Relaxed structures from a DFT study of S at the Σ5 (310)[001] symmetric tilt grain boundary in bcc Mo

They can include metastable forms and reference structures, such as a clean host or a free molecule. Learned potentials proposed many of the starting structures, and made any amorphous part.

A periodic cell (Mo130S), relaxed in r2SCAN with the first 15 atoms held:
131
Lattice="7.8769 4.9818 0 -7.8769 4.9818 0 0 0 26.3914" pbc="T T T"
Mo -4.726 4.444 0
Mo -1.575 4.444 0
Mo 1.575 4.444 0
Mo 4.726 4.444 0
Mo 0 9.426 0
Mo -1.998 1.502 1.194
Mo 1.153 1.502 1.194
Mo -3.573 6.484 1.194
Mo -0.422 6.484 1.194
Mo 2.728 6.484 1.194
Mo -1.153 1.502 25.198
Mo 1.998 1.502 25.198
Mo -2.728 6.484 25.198
Mo 0.422 6.484 25.198
Mo 3.573 6.484 25.198
Mo -3.457 3.497 2.102
Mo -0.307 3.497 2.101
Mo 2.844 3.498 2.101
Mo -1.882 8.48 2.101
Mo 1.269 8.479 2.1
Mo -0.322 0.487 3.097
Mo -5.049 5.469 3.097
Mo -1.897 5.468 3.097
Mo 1.253 5.468 3.098
Mo 4.404 5.469 3.097
Mo -1.883 2.497 4.098
Mo 1.268 2.498 4.096
Mo -3.457 7.48 4.097
Mo -0.305 7.479 4.099
Mo 2.844 7.48 4.1
Mo -6.601 4.481 5.077
Mo -3.45 4.481 5.08
Mo -0.301 4.484 5.08
Mo 2.85 4.484 5.078
Mo 6.002 4.483 5.08
Mo -0.295 1.494 6.068
Mo -5.02 6.473 6.063
Mo -1.869 6.473 6.067
Mo 1.279 6.475 6.069
Mo 4.43 6.476 6.067
Mo -5.017 3.493 7.077
Mo -1.867 3.495 7.074
Mo 1.285 3.491 7.069
Mo 4.441 3.493 7.063
Mo -0.29 8.471 7.073
Mo -6.583 5.476 8.049
Mo -3.433 5.481 8.058
Mo -0.286 5.483 8.066
Mo 2.87 5.49 8.059
Mo 6.024 5.486 8.064
Mo -3.422 2.486 9.044
Mo -0.276 2.486 9.041
Mo 2.888 2.488 9.019
Mo -1.845 7.461 9.04
Mo 1.298 7.469 9.047
Mo 1.297 4.506 10.022
Mo 4.475 4.519 10.014
Mo -4.995 4.483 10.061
Mo -1.848 4.483 10.067
Mo -0.285 9.461 10.054
Mo 1.325 1.439 10.936
Mo -3.392 6.442 11.022
Mo 2.881 6.482 11.047
Mo -1.824 1.487 11.071
Mo -0.268 6.465 11.07
Mo 2.93 3.583 11.85
Mo -3.49 3.453 11.977
Mo -0.304 3.51 11.972
Mo 1.212 8.448 11.978
Mo -1.933 8.453 11.978
Mo -0.092 0.497 13.187
S 1.576 2.237 13.196
Mo -4.63 5.482 13.206
Mo -1.568 5.519 13.197
Mo 4.724 5.519 13.192
Mo 1.579 5.567 13.195
Mo -2.792 3.471 14.417
Mo 3.455 3.511 14.422
Mo -1.236 8.436 14.418
Mo 1.941 8.445 14.417
Mo 0.226 3.582 14.544
Mo -2.901 6.469 15.32
Mo 0.273 6.484 15.344
Mo 3.422 6.466 15.323
Mo -1.332 1.461 15.369
Mo 1.828 1.439 15.457
Mo -4.441 4.482 16.339
Mo 4.999 4.484 16.325
Mo 0.269 9.467 16.331
Mo -1.323 4.523 16.377
Mo 1.854 4.508 16.371
Mo -1.302 7.47 17.348
Mo 1.855 7.471 17.346
Mo -2.879 2.481 17.352
Mo 0.266 2.49 17.372
Mo 3.43 2.488 17.352
Mo -6.018 5.477 18.345
Mo -2.872 5.488 18.329
Mo 0.283 5.491 18.335
Mo 3.439 5.485 18.328
Mo 6.585 5.484 18.336
Mo -4.438 3.491 19.319
Mo -1.291 3.495 19.329
Mo 1.865 3.492 19.323
Mo 5.017 3.496 19.319
Mo 0.29 8.475 19.315
Mo 0.292 1.492 20.328
Mo -4.432 6.476 20.325
Mo -1.281 6.476 20.326
Mo 1.871 6.476 20.323
Mo 5.019 6.475 20.324
Mo -5.998 4.481 21.316
Mo -2.848 4.483 21.312
Mo 0.304 4.483 21.315
Mo 3.455 4.484 21.313
Mo 6.604 4.481 21.313
Mo -1.269 2.498 22.296
Mo 1.883 2.499 22.296
Mo -2.843 7.48 22.295
Mo 0.308 7.481 22.292
Mo 3.457 7.48 22.293
Mo 0.323 0.488 23.296
Mo -4.404 5.47 23.295
Mo -1.253 5.469 23.295
Mo 1.897 5.47 23.295
Mo 5.048 5.468 23.294
Mo -2.845 3.498 24.293
Mo 0.306 3.498 24.293
Mo 3.457 3.497 24.293
Mo -1.269 8.48 24.292
Mo 1.882 8.479 24.295

A periodic cell (Mo130S), relaxed in r2SCAN with the first 15 atoms held:
131
Lattice="7.8769 4.9818 0 -7.8769 4.9818 0 0 0 26.3914" pbc="T T T"
Mo -4.726 4.444 0
Mo -1.575 4.444 0
Mo 1.575 4.444 0
Mo 4.726 4.444 0
Mo 0 9.426 0
Mo -1.998 1.502 1.194
Mo 1.153 1.502 1.194
Mo -3.573 6.484 1.194
Mo -0.422 6.484 1.194
Mo 2.728 6.484 1.194
Mo -1.153 1.502 25.198
Mo 1.998 1.502 25.198
Mo -2.728 6.484 25.198
Mo 0.422 6.484 25.198
Mo 3.573 6.484 25.198
Mo -3.475 3.486 2.101
Mo -0.326 3.486 2.103
Mo 2.823 3.484 2.1
Mo -1.902 8.465 2.1
Mo 1.25 8.465 2.098
Mo -0.348 0.466 3.089
Mo -5.074 5.449 3.098
Mo -1.922 5.445 3.094
Mo 1.229 5.446 3.097
Mo 4.379 5.448 3.093
Mo -1.919 2.469 4.101
Mo 1.232 2.468 4.101
Mo -3.495 7.447 4.098
Mo -0.342 7.448 4.098
Mo 2.807 7.448 4.099
Mo -6.647 4.443 5.07
Mo -3.495 4.445 5.08
Mo -0.343 4.45 5.088
Mo 2.806 4.444 5.078
Mo 5.957 4.444 5.077
Mo -0.346 1.45 6.06
Mo -5.075 6.429 6.081
Mo -1.926 6.426 6.069
Mo 1.224 6.427 6.076
Mo 4.374 6.428 6.064
Mo -5.08 3.437 7.068
Mo -1.927 3.442 7.08
Mo 1.225 3.435 7.076
Mo 4.372 3.431 7.056
Mo -0.356 8.409 7.067
Mo -6.655 5.408 8.029
Mo 5.946 5.418 8.03
Mo -3.499 5.427 8.061
Mo -0.345 5.414 8.095
Mo 2.779 5.423 8.058
Mo -3.507 2.436 9.03
Mo -0.374 2.429 9.035
Mo -1.918 7.376 9.047
Mo 2.784 2.421 9.074
Mo 1.222 7.399 9.052
Mo 4.357 4.384 9.93
Mo -5.07 4.406 10.044
Mo -0.376 9.354 10.028
Mo -1.951 4.44 10.073
Mo 1.191 4.389 10.093
Mo 1.16 1.304 10.91
Mo -1.908 1.385 10.962
Mo -3.479 6.389 11.037
Mo 2.836 6.457 11.006
Mo -0.303 6.384 11.081
Mo -3.571 3.418 12.028
Mo -1.954 8.449 11.964
Mo 1.139 8.446 12.01
Mo -0.606 3.378 12.082
S 3.649 4.527 12.198
Mo 2.084 2.838 12.572
Mo 0.092 0.612 13.227
Mo -4.663 5.497 13.234
Mo -1.569 5.58 13.227
Mo 1.477 5.574 13.156
Mo 5.149 5.89 13.432
Mo -1.136 8.534 14.412
Mo 1.985 8.496 14.418
Mo -2.754 3.59 14.455
Mo 0.35 3.584 14.474
Mo 3.602 3.602 14.485
Mo 1.918 1.561 15.345
Mo 0.333 6.54 15.333
Mo -2.824 6.569 15.332
Mo -1.188 1.591 15.424
Mo 3.504 6.568 15.388
Mo 1.933 4.57 16.334
Mo 0.364 9.537 16.34
Mo -4.386 4.581 16.358
Mo -1.23 4.586 16.379
Mo 5.099 4.577 16.354
Mo 3.501 2.556 17.348
Mo -2.805 2.556 17.37
Mo 0.356 2.555 17.366
Mo -1.227 7.543 17.354
Mo 1.923 7.529 17.351
Mo -5.95 5.539 18.334
Mo -2.805 5.544 18.326
Mo 0.345 5.547 18.338
Mo 3.5 5.54 18.344
Mo 6.655 5.544 18.347
Mo -4.384 3.543 19.325
Mo -1.229 3.546 19.338
Mo 1.924 3.544 19.315
Mo 5.074 3.541 19.322
Mo 0.348 8.525 19.322
Mo 0.34 1.535 20.333
Mo -4.386 6.517 20.326
Mo -1.232 6.52 20.325
Mo 1.915 6.516 20.328
Mo 5.066 6.516 20.329
Mo -5.961 4.518 21.315
Mo -2.811 4.521 21.313
Mo 0.34 4.518 21.317
Mo 3.493 4.517 21.317
Mo 6.643 4.517 21.316
Mo -1.237 2.525 22.299
Mo 1.914 2.527 22.294
Mo -2.813 7.509 22.295
Mo 0.338 7.508 22.295
Mo 3.488 7.509 22.296
Mo 0.342 0.507 23.297
Mo -4.385 5.489 23.296
Mo -1.233 5.489 23.293
Mo 1.917 5.489 23.295
Mo 5.068 5.49 23.295
Mo -2.833 3.508 24.291
Mo 0.318 3.508 24.291
Mo 3.469 3.509 24.292
Mo -1.258 8.49 24.293
Mo 1.893 8.49 24.294

A periodic cell (Mo130S), relaxed in r2SCAN with the first 15 atoms held:
131
Lattice="7.8769 4.9818 0 -7.8769 4.9818 0 0 0 26.3914" pbc="T T T"
Mo -4.726 4.444 0
Mo -1.575 4.444 0
Mo 1.575 4.444 0
Mo 4.726 4.444 0
Mo 0 9.426 0
Mo -1.998 1.502 1.194
Mo 1.153 1.502 1.194
Mo -3.573 6.484 1.194
Mo -0.422 6.484 1.194
Mo 2.728 6.484 1.194
Mo -1.153 1.502 25.198
Mo 1.998 1.502 25.198
Mo -2.728 6.484 25.198
Mo 0.422 6.484 25.198
Mo 3.573 6.484 25.198
Mo -3.475 3.484 2.101
Mo -0.323 3.485 2.098
Mo 2.829 3.487 2.101
Mo -1.899 8.469 2.103
Mo 1.25 8.467 2.1
Mo -0.343 0.467 3.097
Mo 4.383 5.447 3.094
Mo -5.07 5.451 3.093
Mo -1.92 5.45 3.09
Mo 1.231 5.452 3.098
Mo -1.913 2.47 4.098
Mo 1.237 2.47 4.099
Mo -3.489 7.454 4.101
Mo -0.339 7.453 4.101
Mo 2.811 7.451 4.098
Mo -6.641 4.448 5.078
Mo -3.49 4.448 5.077
Mo -0.34 4.447 5.07
Mo 2.813 4.45 5.08
Mo 5.965 4.454 5.088
Mo -0.344 1.45 6.076
Mo -5.071 6.433 6.064
Mo -1.914 6.437 6.06
Mo 1.234 6.434 6.081
Mo 4.383 6.431 6.069
Mo -5.072 3.436 7.056
Mo -1.923 3.433 7.067
Mo 1.23 3.443 7.068
Mo 4.384 3.448 7.08
Mo -0.342 8.422 7.076
Mo -3.497 5.424 8.03
Mo -0.344 5.414 8.029
Mo -6.664 5.43 8.059
Mo 2.812 5.433 8.061
Mo 5.966 5.42 8.095
Mo -3.483 2.402 9.047
Mo 2.804 2.442 9.03
Mo -1.939 7.418 9.035
Mo -0.343 2.424 9.053
Mo 1.219 7.409 9.074
Mo -5.084 4.391 9.929
Mo -1.941 4.379 10.028
Mo 1.242 4.413 10.043
Mo 4.362 4.447 10.073
Mo -0.374 9.377 10.093
Mo -0.404 6.293 10.91
Mo 1.272 1.482 11.007
Mo -3.472 6.375 10.962
Mo 2.833 6.396 11.037
Mo -1.867 1.409 11.081
Mo 2.741 3.427 12.028
Mo -3.52 3.474 11.965
Mo -0.425 3.471 12.011
Mo -2.171 8.368 12.082
S -5.792 4.533 12.198
Mo 0.519 7.826 12.572
Mo -0.085 0.599 13.158
Mo 1.651 5.505 13.234
Mo -1.474 5.601 13.228
Mo 4.745 5.588 13.227
Mo -4.294 5.899 13.43
Mo 0.421 3.521 14.417
Mo -2.7 3.559 14.412
Mo 3.559 3.597 14.455
Mo -1.214 8.573 14.474
Mo 2.038 8.59 14.485
Mo -1.231 1.565 15.333
Mo 0.354 6.55 15.345
Mo 3.489 6.576 15.332
Mo 1.94 1.593 15.388
Mo -2.752 6.58 15.424
Mo -1.201 4.562 16.34
Mo 0.369 9.559 16.334
Mo -4.342 4.584 16.354
Mo 1.926 4.588 16.358
Mo 5.082 4.592 16.379
Mo 1.935 7.544 17.348
Mo -2.792 2.568 17.354
Mo 0.358 2.553 17.351
Mo 3.507 2.563 17.37
Mo -1.209 7.543 17.366
Mo -5.943 5.546 18.344
Mo -2.787 5.55 18.347
Mo 0.362 5.545 18.334
Mo 3.507 5.55 18.326
Mo 6.657 5.553 18.339
Mo -4.37 3.546 19.322
Mo -1.219 3.548 19.322
Mo 1.927 3.549 19.326
Mo 5.082 3.551 19.338
Mo 0.357 8.531 19.315
Mo 0.348 1.539 20.328
Mo -4.379 6.521 20.329
Mo -1.227 6.522 20.333
Mo 1.923 6.522 20.326
Mo 5.077 6.525 20.325
Mo -5.953 4.521 21.317
Mo -2.803 4.52 21.317
Mo 0.347 4.522 21.315
Mo 3.497 4.525 21.313
Mo 6.648 4.522 21.317
Mo -1.232 2.529 22.295
Mo 1.918 2.53 22.296
Mo -2.808 7.51 22.299
Mo 0.344 7.512 22.294
Mo 3.494 7.512 22.295
Mo 0.346 0.509 23.295
Mo -4.381 5.492 23.295
Mo -1.23 5.491 23.297
Mo 1.92 5.492 23.295
Mo 5.072 5.492 23.293
Mo -2.831 3.509 24.293
Mo 0.32 3.509 24.293
Mo 3.471 3.51 24.291
Mo -1.255 8.491 24.291
Mo 1.896 8.491 24.292

A periodic cell (Mo129S), relaxed in r2SCAN with the first 15 atoms held:
130
Lattice="7.8769 4.9818 0 -7.8769 4.9818 0 0 0 26.3914" pbc="T T T"
Mo -4.726 4.444 0
Mo -1.575 4.444 0
Mo 1.575 4.444 0
Mo 4.726 4.444 0
Mo 0 9.426 0
Mo -1.998 1.502 1.194
Mo 1.153 1.502 1.194
Mo -3.573 6.484 1.194
Mo -0.422 6.484 1.194
Mo 2.728 6.484 1.194
Mo -1.153 1.502 25.198
Mo 1.998 1.502 25.198
Mo -2.728 6.484 25.198
Mo 0.422 6.484 25.198
Mo 3.573 6.484 25.198
Mo -3.481 3.497 2.114
Mo -0.331 3.497 2.119
Mo 2.819 3.497 2.117
Mo -1.907 8.478 2.114
Mo 1.244 8.479 2.116
Mo -0.355 0.485 3.113
Mo -5.081 5.467 3.114
Mo -1.931 5.467 3.114
Mo 1.22 5.467 3.113
Mo 4.37 5.467 3.114
Mo -1.932 2.492 4.119
Mo 1.219 2.493 4.121
Mo -3.507 7.474 4.121
Mo -0.357 7.474 4.122
Mo 2.794 7.473 4.12
Mo -6.664 4.478 5.105
Mo -3.512 4.477 5.104
Mo -0.36 4.478 5.111
Mo 2.788 4.477 5.107
Mo 5.939 4.476 5.103
Mo -0.373 1.485 6.101
Mo -5.1 6.469 6.102
Mo -1.946 6.467 6.099
Mo 1.203 6.466 6.1
Mo 4.353 6.465 6.097
Mo -5.11 3.48 7.102
Mo -1.957 3.481 7.108
Mo 1.19 3.487 7.11
Mo 4.346 3.484 7.109
Mo -0.382 8.462 7.111
Mo -6.689 5.473 8.101
Mo -3.541 5.471 8.088
Mo -0.385 5.477 8.117
Mo 2.762 5.465 8.104
Mo 5.919 5.468 8.097
Mo -3.542 2.468 9.07
Mo -0.383 2.478 9.094
Mo 2.766 2.473 9.094
Mo -1.958 7.451 9.097
Mo 1.183 7.459 9.08
Mo -5.139 4.474 10.083
Mo -2.021 4.473 10.073
Mo 1.149 4.495 10.123
Mo 4.332 4.485 10.091
Mo -0.401 9.454 10.095
Mo -1.934 1.487 11.081
Mo 1.191 1.488 11.073
Mo -3.557 6.458 11.058
Mo 2.77 6.452 11.08
Mo -0.446 6.419 11.16
Mo -3.659 3.429 12.021
Mo 2.674 3.479 12.01
Mo 1.088 8.438 12.006
Mo -2.061 8.474 12.02
Mo -0.582 3.551 12.056
Mo -4.814 5.496 13.13
Mo -0.003 0.564 13.169
Mo 1.659 5.518 13.237
Mo 4.714 5.554 13.203
S -1.025 5.549 13.466
Mo -2.56 3.627 14.292
Mo 0.505 3.422 14.414
Mo 3.642 3.439 14.367
Mo -1.097 8.537 14.384
Mo 2.041 8.458 14.378
Mo -2.7 6.431 15.201
Mo -1.226 1.499 15.3
Mo 1.956 1.472 15.31
Mo 3.521 6.481 15.304
Mo 0.383 6.46 15.369
Mo -4.296 4.5 16.264
Mo 1.993 4.475 16.32
Mo 5.119 4.483 16.289
Mo 0.397 9.466 16.308
Mo -1.142 4.464 16.355
Mo -2.77 2.484 17.284
Mo 0.396 2.463 17.321
Mo 3.546 2.479 17.302
Mo -1.197 7.463 17.301
Mo 1.973 7.47 17.32
Mo -5.91 5.473 18.288
Mo -2.767 5.486 18.279
Mo 0.398 5.48 18.315
Mo 3.543 5.479 18.291
Mo 6.686 5.477 18.294
Mo -4.343 3.493 19.281
Mo -1.196 3.488 19.285
Mo 1.956 3.486 19.294
Mo 5.105 3.489 19.282
Mo 0.381 8.474 19.287
Mo 0.371 1.49 20.297
Mo -4.354 6.473 20.292
Mo -1.205 6.473 20.293
Mo 1.95 6.474 20.297
Mo 5.098 6.474 20.287
Mo -5.935 4.481 21.286
Mo -2.786 4.482 21.281
Mo 0.364 4.481 21.291
Mo 3.516 4.482 21.286
Mo 6.666 4.481 21.288
Mo -1.217 2.496 22.274
Mo 1.935 2.494 22.273
Mo -2.793 7.477 22.272
Mo 0.357 7.478 22.272
Mo 3.511 7.479 22.271
Mo 0.355 0.487 23.28
Mo -4.371 5.47 23.278
Mo -1.221 5.47 23.279
Mo 1.931 5.469 23.282
Mo 5.081 5.47 23.278
Mo -2.82 3.498 24.277
Mo 0.329 3.498 24.28
Mo 3.481 3.498 24.277
Mo -1.245 8.48 24.278
Mo 1.907 8.48 24.277

A periodic cell (Mo129S), relaxed in r2SCAN with the first 15 atoms held:
130
Lattice="7.8769 4.9818 0 -7.8769 4.9818 0 0 0 26.3914" pbc="T T T"
Mo -4.726 4.444 0
Mo -1.575 4.444 0
Mo 1.575 4.444 0
Mo 4.726 4.444 0
Mo 0 9.426 0
Mo -1.998 1.502 1.194
Mo 1.153 1.502 1.194
Mo -3.573 6.484 1.194
Mo -0.422 6.484 1.194
Mo 2.728 6.484 1.194
Mo -1.153 1.502 25.198
Mo 1.998 1.502 25.198
Mo -2.728 6.484 25.198
Mo 0.422 6.484 25.198
Mo 3.573 6.484 25.198
Mo -3.465 3.502 2.119
Mo -0.314 3.502 2.12
Mo 2.837 3.502 2.119
Mo -1.889 8.483 2.121
Mo 1.262 8.484 2.117
Mo -0.33 0.492 3.116
Mo -5.055 5.475 3.115
Mo -1.905 5.475 3.118
Mo 1.246 5.473 3.115
Mo 4.397 5.473 3.118
Mo -1.893 2.503 4.123
Mo 1.259 2.504 4.124
Mo -3.468 7.484 4.129
Mo -0.319 7.485 4.126
Mo 2.833 7.484 4.124
Mo -6.615 4.489 5.11
Mo -3.463 4.49 5.113
Mo -0.312 4.491 5.114
Mo 2.84 4.49 5.116
Mo 5.988 4.489 5.112
Mo -0.311 1.498 6.103
Mo -5.036 6.48 6.104
Mo -1.887 6.482 6.117
Mo 1.264 6.478 6.1
Mo 4.414 6.481 6.107
Mo -5.033 3.496 7.116
Mo -1.883 3.497 7.113
Mo 1.27 3.496 7.119
Mo 4.416 3.502 7.118
Mo -0.306 8.48 7.109
Mo -6.602 5.488 8.098
Mo -3.461 5.482 8.113
Mo -0.297 5.483 8.109
Mo 2.848 5.49 8.113
Mo 5.996 5.489 8.12
Mo -3.443 2.48 9.095
Mo -0.296 2.487 9.084
Mo 2.864 2.491 9.105
Mo -1.867 7.458 9.068
Mo 1.28 7.47 9.088
Mo -5.031 4.503 10.082
Mo -1.884 4.502 10.106
Mo 1.273 4.514 10.091
Mo -0.327 9.476 10.111
Mo 4.436 4.482 10.152
Mo -1.842 1.525 11.13
Mo 1.301 1.489 11.072
Mo -3.385 6.534 11.141
Mo -0.289 6.498 11.109
Mo 2.871 6.462 11.113
S -1.894 8.441 11.809
Mo -3.551 3.5 11.988
Mo -0.363 3.492 11.986
Mo 1.242 8.505 11.985
Mo 2.672 3.487 12.051
Mo 0.072 0.58 13.221
Mo -1.566 5.432 13.225
Mo 4.769 5.381 13.173
Mo -4.684 5.539 13.191
Mo 1.557 5.535 13.213
Mo -1.256 8.417 14.196
Mo -2.748 3.441 14.38
Mo 0.394 3.466 14.407
Mo 3.492 3.465 14.422
Mo 2 8.45 14.382
Mo -1.282 1.452 15.289
Mo 1.863 1.466 15.301
Mo -2.871 6.445 15.285
Mo 3.457 6.444 15.257
Mo 0.272 6.478 15.271
Mo -4.413 4.477 16.295
Mo -1.262 4.481 16.303
Mo 1.888 4.496 16.301
Mo 5.056 4.471 16.275
Mo 0.299 9.453 16.259
Mo -2.841 2.462 17.295
Mo 0.308 2.468 17.303
Mo 3.464 2.472 17.31
Mo -1.263 7.465 17.258
Mo 1.881 7.46 17.297
Mo -5.988 5.473 18.282
Mo -2.835 5.469 18.283
Mo 0.313 5.476 18.282
Mo 3.467 5.476 18.276
Mo 6.616 5.465 18.273
Mo -4.409 3.483 19.276
Mo -1.26 3.48 19.281
Mo 1.893 3.486 19.28
Mo 5.047 3.481 19.272
Mo 0.317 8.466 19.266
Mo 0.318 1.483 20.287
Mo -4.409 6.465 20.29
Mo -1.258 6.47 20.275
Mo 1.893 6.467 20.287
Mo 5.044 6.465 20.286
Mo -5.98 4.477 21.279
Mo -2.829 4.477 21.281
Mo 0.322 4.479 21.282
Mo 3.472 4.478 21.278
Mo 6.623 4.476 21.279
Mo -1.252 2.492 22.269
Mo 1.899 2.493 22.267
Mo -2.827 7.474 22.266
Mo 0.324 7.476 22.264
Mo 3.474 7.474 22.267
Mo 0.332 0.485 23.275
Mo -4.393 5.467 23.277
Mo -1.243 5.469 23.272
Mo 1.907 5.467 23.275
Mo 5.058 5.467 23.275
Mo -2.835 3.498 24.275
Mo 0.316 3.498 24.275
Mo 3.467 3.498 24.273
Mo -1.259 8.479 24.274
Mo 1.891 8.479 24.274

A periodic cell (Mo130S), relaxed in r2SCAN with the first 15 atoms held:
131
Lattice="7.8769 4.9818 0 -7.8769 4.9818 0 0 0 26.3914" pbc="T T T"
Mo -4.726 4.444 0
Mo -1.575 4.444 0
Mo 1.575 4.444 0
Mo 4.726 4.444 0
Mo 0 9.426 0
Mo -1.998 1.502 1.194
Mo 1.153 1.502 1.194
Mo -3.573 6.484 1.194
Mo -0.422 6.484 1.194
Mo 2.728 6.484 1.194
Mo -1.153 1.502 25.198
Mo 1.998 1.502 25.198
Mo -2.728 6.484 25.198
Mo 0.422 6.484 25.198
Mo 3.573 6.484 25.198
Mo -3.478 3.497 2.103
Mo -0.328 3.496 2.099
Mo 2.824 3.495 2.098
Mo -1.901 8.478 2.098
Mo 1.249 8.478 2.101
Mo -0.352 0.485 3.094
Mo -5.079 5.467 3.095
Mo -1.928 5.469 3.093
Mo 1.223 5.468 3.096
Mo 4.373 5.468 3.096
Mo -1.928 2.498 4.097
Mo 1.224 2.495 4.096
Mo -3.502 7.478 4.098
Mo -0.351 7.478 4.098
Mo 2.799 7.477 4.098
Mo -6.66 4.482 5.077
Mo -3.51 4.482 5.078
Mo -0.357 4.479 5.073
Mo 2.795 4.482 5.071
Mo 5.944 4.483 5.076
Mo -0.364 1.489 6.064
Mo -5.089 6.473 6.063
Mo -1.94 6.472 6.06
Mo 1.212 6.475 6.063
Mo 4.364 6.473 6.067
Mo -5.096 3.49 7.068
Mo -1.946 3.49 7.071
Mo 1.206 3.491 7.062
Mo 4.359 3.488 7.068
Mo -0.373 8.474 7.073
Mo -0.372 5.473 8.039
Mo -6.684 5.486 8.055
Mo -3.529 5.479 8.055
Mo 2.783 5.476 8.054
Mo 5.925 5.483 8.062
Mo -3.538 2.488 9.044
Mo -0.392 2.481 9.029
Mo 2.777 2.487 9.028
Mo -1.953 7.465 9.025
Mo 1.197 7.48 9.027
Mo -1.968 4.472 10.031
Mo 1.205 4.488 10.025
Mo 4.364 4.496 10.037
Mo -5.159 4.488 10.05
Mo -0.397 9.465 10.071
Mo 1.134 1.545 10.98
Mo -3.516 6.446 10.993
Mo -0.324 6.443 10.957
Mo 2.786 6.456 11.013
Mo -1.961 1.51 11.054
Mo -0.457 3.535 11.948
Mo -3.74 3.448 11.986
Mo 2.762 3.524 11.963
Mo -2.028 8.454 11.989
Mo 1.058 8.394 12.053
Mo -5.364 5.877 13.032
Mo -0.19 0.57 13.161
S -3.139 5.428 13.189
Mo 1.775 5.555 13.233
Mo 4.729 5.551 13.196
Mo -0.917 5.887 13.367
Mo 0.524 3.41 14.339
Mo -2.559 3.449 14.408
Mo 3.611 3.47 14.402
Mo -1.182 8.505 14.429
Mo 2.033 8.512 14.446
Mo 3.54 6.492 15.338
Mo -1.208 1.477 15.378
Mo 1.901 1.46 15.434
Mo -2.783 6.445 15.396
Mo 0.447 6.525 15.42
Mo -1.141 4.489 16.341
Mo 1.975 4.482 16.324
Mo -4.331 4.473 16.36
Mo 5.09 4.496 16.354
Mo 0.373 9.47 16.368
Mo -2.762 2.489 17.348
Mo 0.38 2.497 17.364
Mo 3.53 2.483 17.366
Mo -1.202 7.47 17.364
Mo 1.969 7.464 17.365
Mo -2.771 5.479 18.338
Mo 0.386 5.484 18.34
Mo 3.532 5.483 18.331
Mo 6.673 5.477 18.34
Mo -5.927 5.473 18.355
Mo -4.354 3.49 19.321
Mo -1.204 3.491 19.324
Mo 1.949 3.492 19.32
Mo 5.094 3.488 19.323
Mo 0.371 8.473 19.331
Mo 0.364 1.493 20.33
Mo -4.36 6.471 20.332
Mo -1.211 6.473 20.329
Mo 1.94 6.47 20.33
Mo 5.089 6.472 20.325
Mo -5.942 4.478 21.319
Mo -2.788 4.48 21.315
Mo 0.361 4.48 21.316
Mo 3.511 4.482 21.316
Mo 6.66 4.482 21.321
Mo -1.221 2.495 22.295
Mo 1.93 2.497 22.295
Mo -2.797 7.478 22.294
Mo 0.354 7.477 22.296
Mo 3.506 7.479 22.295
Mo 0.353 0.486 23.296
Mo -4.373 5.468 23.299
Mo -1.223 5.467 23.298
Mo 1.928 5.467 23.298
Mo 5.079 5.467 23.295
Mo -2.824 3.496 24.292
Mo 0.326 3.495 24.293
Mo 3.477 3.495 24.294
Mo -1.249 8.477 24.294
Mo 1.903 8.477 24.295
